Relaxed structures: R32 Ni3Se2(10-11) on P63/mmc Cr2AlC(10-10)

6 cells of Ni3Se2(10-11) on 3 of Cr2AlC(10-10), with [1-10-1] along [1-210]; the film is strained by +1.4% and +0.0% in the plane and −0.5% along its normal. The learned potential PET-MAD placed the film on the substrate, for up to three pairs of terminations. DFT then relaxed up to 6 Å on each side of the interface, with the rest of the substrate held and the rest of the film rigid, and the same atoms of each slab alone.

The interface (30 Al, 30 C, 60 Cr, 54 Ni and 36 Se atoms), relaxed in r2SCAN+rVV10:
210
Lattice="8.4727 0 0 0 12.6033 0 0 0 38.4" pbc="T T F"
Al 0.001 9.453 6.892
Al 2.826 9.453 6.892
Al 5.65 9.453 6.892
Cr 1.414 7.415 7.782
Cr 4.238 7.415 7.782
Cr 7.062 7.415 7.782
Cr 1.412 11.487 7.785
Cr 4.237 11.487 7.785
Cr 7.061 11.487 7.785
C -0.001 0.086 8.232
C 2.824 0.086 8.232
C 5.648 0.086 8.232
C 0.002 6.215 8.229
C 2.826 6.215 8.229
C 5.65 6.215 8.229
Cr 1.413 1.02 9.18
Cr 4.237 1.02 9.18
Cr 7.062 1.02 9.18
Cr 1.414 5.283 9.181
Cr 4.238 5.283 9.181
Cr 7.063 5.283 9.181
Al 1.413 9.451 9.246
Al 4.237 9.451 9.246
Al 7.062 9.451 9.246
Al 0 3.152 9.844
Al 2.824 3.152 9.844
Al 5.648 3.152 9.844
Cr 0.001 7.343 9.969
Cr 2.825 7.343 9.969
Cr 5.649 7.343 9.969
Cr 0.004 11.563 9.97
Cr 2.828 11.563 9.97
Cr 5.652 11.563 9.97
C 1.414 0.038 10.784
C 4.238 0.038 10.784
C 7.062 0.038 10.784
C 1.413 6.263 10.785
C 4.237 6.263 10.785
C 7.061 6.263 10.785
Cr 0.001 1.098 11.607
Cr 2.825 1.098 11.607
Cr 5.649 1.098 11.607
Cr 0.002 5.206 11.606
Cr 2.826 5.206 11.606
Cr 5.65 5.206 11.606
Al 0 9.45 11.62
Al 2.824 9.45 11.62
Al 5.648 9.45 11.62
Al 1.412 3.148 12.383
Al 4.236 3.148 12.383
Al 7.061 3.148 12.383
Cr 1.413 7.364 12.406
Cr 4.238 7.364 12.406
Cr 7.062 7.364 12.406
Cr 1.415 11.543 12.403
Cr 4.239 11.543 12.403
Cr 7.063 11.543 12.403
C 0 0 13.204
C 2.824 0 13.204
C 5.648 0 13.204
C 0 6.302 13.204
C 2.824 6.302 13.204
C 5.648 6.302 13.204
Cr 1.409 1.059 14.027
Cr 4.237 1.06 14.03
Cr 7.059 1.059 14.032
Cr 1.411 5.235 14.025
Cr 4.237 5.234 14.025
Cr 7.059 5.231 14.026
Al 4.244 9.45 14.073
Al 1.403 9.45 14.075
Al 7.058 9.45 14.066
Al 2.823 3.147 14.805
Al 5.654 3.146 14.83
Al 8.466 3.145 14.828
Cr 2.825 7.385 14.803
Cr 5.657 7.369 14.817
Cr 8.459 7.371 14.816
Cr 2.825 11.512 14.805
Cr 5.652 11.528 14.819
Cr 8.463 11.526 14.818
C 1.404 6.327 15.643
C 4.244 6.322 15.645
C 1.406 12.573 15.644
C 4.238 12.575 15.648
C 7.058 6.299 15.665
C 7.057 12.588 15.669
Cr 2.82 1.039 16.431
Cr 2.824 5.249 16.427
Cr 0.002 1.049 16.478
Cr 5.641 1.055 16.483
Cr 0.005 5.234 16.48
Cr 5.646 5.229 16.485
Al 2.822 9.445 16.588
Al 5.665 9.447 16.599
Al 8.446 9.447 16.602
Al 1.43 3.13 17.205
Al 4.203 3.143 17.203
Cr 4.259 7.347 17.221
Cr 1.385 7.351 17.22
Cr 1.391 11.539 17.214
Cr 4.248 11.545 17.224
Al 7.075 3.122 17.284
Cr 7.056 7.304 17.255
Cr 7.05 11.568 17.251
C 2.814 6.439 18.084
C 2.817 12.437 18.118
C 5.656 6.394 18.194
C 8.466 6.402 18.185
C 5.626 12.491 18.216
C 8.471 12.47 18.21
Cr 1.446 0.996 18.73
Cr 4.166 1.019 18.747
Cr 1.435 5.26 18.69
Cr 4.181 5.301 18.732
Cr 7.054 0.935 18.929
Cr 7.082 5.26 18.891
Al 5.616 3.081 19.509
Al 2.827 3.312 19.545
Al 0.04 3.044 19.572
Se 2.988 9.857 20.761
Se 7.218 9.898 20.805
Ni 5.032 0.325 20.949
Ni 0.6 0.552 20.908
Se 2.852 1.29 20.925
Ni 0.765 4.765 20.943
Se 2.884 5.894 20.917
Ni 4.986 4.738 20.987
Se 6.987 5.967 21.131
Ni 0.858 8.981 21.132
Ni 5.098 8.97 21.149
Se 6.952 1.448 21.256
Ni 7.107 3.693 21.801
Ni 2.871 3.663 21.97
Ni 2.858 11.866 21.972
Ni 7.106 11.895 22.034
Ni 2.932 7.901 22.05
Ni 7.166 7.968 22.129
Ni 3.919 1.476 23.055
Ni 8.227 1.536 23.143
Se 0.78 3.647 23.09
Se 4.969 3.614 23.102
Ni 3.913 5.748 23.088
Ni 8.197 5.753 23.085
Se 0.834 7.827 23.141
Ni 3.882 9.911 23.104
Ni 8.169 9.95 23.113
Se 4.982 11.948 23.132
Se 0.784 12.012 23.098
Se 5.014 7.821 23.165
Se 2.808 1.583 25.133
Se 7.043 5.784 25.143
Se 7.037 9.994 25.149
Ni 0.713 0.501 25.205
Ni 4.932 0.5 25.183
Se 7.033 1.586 25.156
Ni 0.705 4.714 25.192
Ni 4.937 4.706 25.186
Se 2.805 5.786 25.15
Ni 0.701 8.916 25.201
Ni 4.925 8.923 25.206
Se 2.79 9.998 25.154
Ni 2.829 3.684 26.222
Ni 7.065 3.684 26.222
Ni 2.829 7.885 26.222
Ni 7.065 7.885 26.222
Ni 2.829 12.086 26.222
Ni 7.065 12.086 26.222
Ni 3.871 1.572 27.258
Ni 8.107 1.572 27.258
Se 0.725 3.645 27.279
Se 4.962 3.645 27.279
Ni 3.871 5.773 27.258
Ni 8.107 5.773 27.258
Se 0.725 7.846 27.279
Se 4.962 7.846 27.279
Ni 3.871 9.974 27.258
Ni 8.107 9.974 27.258
Se 0.725 12.047 27.279
Se 4.962 12.047 27.279
Ni 0.676 0.52 29.32
Ni 4.912 0.52 29.32
Se 2.743 1.674 29.298
Se 6.979 1.674 29.298
Ni 0.676 4.721 29.32
Ni 4.912 4.721 29.32
Se 2.743 5.875 29.298
Se 6.979 5.875 29.298
Ni 0.676 8.922 29.32
Ni 4.912 8.922 29.32
Se 2.743 10.076 29.298
Se 6.979 10.076 29.298
Ni 2.785 3.797 30.408
Ni 7.021 3.797 30.408
Ni 2.785 7.998 30.408
Ni 7.021 7.998 30.408
Ni 2.785 12.199 30.408
Ni 7.021 12.199 30.408
Ni 3.972 1.756 31.235
Ni 8.209 1.756 31.235
Ni 3.972 5.957 31.235
Ni 8.209 5.957 31.235
Ni 3.972 10.158 31.235
Ni 8.209 10.158 31.235
Se 0.656 3.84 31.541
Se 4.892 3.84 31.541
Se 0.656 8.041 31.541
Se 4.892 8.041 31.541
Se 0.656 12.243 31.541
Se 4.892 12.243 31.541

The strained slab of R32 Ni3Se2(10-11) alone (54 Ni and 36 Se atoms), relaxed in r2SCAN+rVV10:
90
Lattice="8.4727 0 0 0 12.6033 0 0 0 24" pbc="T T F"
Se 2.971 1.453 6.686
Se 7.207 1.453 6.686
Se 2.971 5.654 6.686
Se 7.208 5.654 6.686
Se 2.971 9.855 6.686
Se 7.207 9.855 6.686
Ni 0.862 0.512 6.974
Ni 5.098 0.512 6.974
Ni 0.862 4.713 6.974
Ni 5.099 4.713 6.974
Ni 0.862 8.914 6.974
Ni 5.098 8.914 6.974
Ni 2.927 3.563 7.817
Ni 7.163 3.563 7.817
Ni 2.927 7.764 7.817
Ni 7.163 7.764 7.817
Ni 2.927 11.965 7.817
Ni 7.163 11.965 7.817
Ni 3.893 1.459 8.89
Ni 8.13 1.459 8.89
Se 0.797 3.51 8.921
Se 5.033 3.51 8.921
Ni 3.893 5.66 8.89
Ni 8.13 5.66 8.89
Se 0.797 7.711 8.921
Se 5.033 7.711 8.921
Ni 3.893 9.861 8.89
Ni 8.13 9.861 8.89
Se 0.796 11.912 8.921
Se 5.033 11.912 8.921
Se 2.792 1.515 10.938
Se 7.029 1.515 10.938
Se 2.792 5.716 10.938
Se 7.029 5.716 10.938
Se 2.792 9.917 10.938
Se 7.029 9.917 10.938
Ni 0.692 0.438 10.97
Ni 4.929 0.438 10.97
Ni 0.692 4.639 10.97
Ni 4.929 4.639 10.97
Ni 0.692 8.84 10.97
Ni 4.929 8.84 10.97
Ni 2.824 3.611 12.005
Ni 7.06 3.611 12.005
Ni 2.824 7.812 12.005
Ni 7.06 7.812 12.005
Ni 2.824 12.013 12.005
Ni 7.06 12.013 12.005
Ni 3.867 1.499 13.041
Ni 8.103 1.499 13.041
Ni 3.867 5.7 13.041
Ni 8.103 5.7 13.041
Ni 3.867 9.901 13.041
Ni 8.103 9.901 13.041
Se 0.721 3.572 13.062
Se 4.957 3.572 13.062
Se 0.721 7.773 13.062
Se 4.957 7.773 13.062
Se 0.721 11.974 13.062
Se 4.957 11.974 13.062
Ni 0.671 0.447 15.104
Ni 4.908 0.447 15.104
Se 2.738 1.601 15.081
Se 6.974 1.601 15.081
Ni 0.671 4.648 15.104
Ni 4.908 4.648 15.104
Se 2.738 5.802 15.081
Se 6.974 5.802 15.081
Ni 0.671 8.849 15.104
Ni 4.908 8.849 15.104
Se 2.738 10.003 15.081
Se 6.974 10.003 15.081
Ni 2.78 3.724 16.192
Ni 7.017 3.724 16.192
Ni 2.78 7.925 16.192
Ni 7.017 7.925 16.192
Ni 2.78 12.126 16.192
Ni 7.017 12.126 16.192
Ni 3.968 1.683 17.018
Ni 8.204 1.683 17.018
Ni 3.968 5.884 17.018
Ni 8.204 5.884 17.018
Ni 3.968 10.085 17.018
Ni 8.204 10.085 17.018
Se 0.651 3.767 17.325
Se 4.888 3.767 17.325
Se 0.651 7.968 17.325
Se 4.888 7.968 17.325
Se 0.651 12.169 17.325
Se 4.888 12.169 17.325
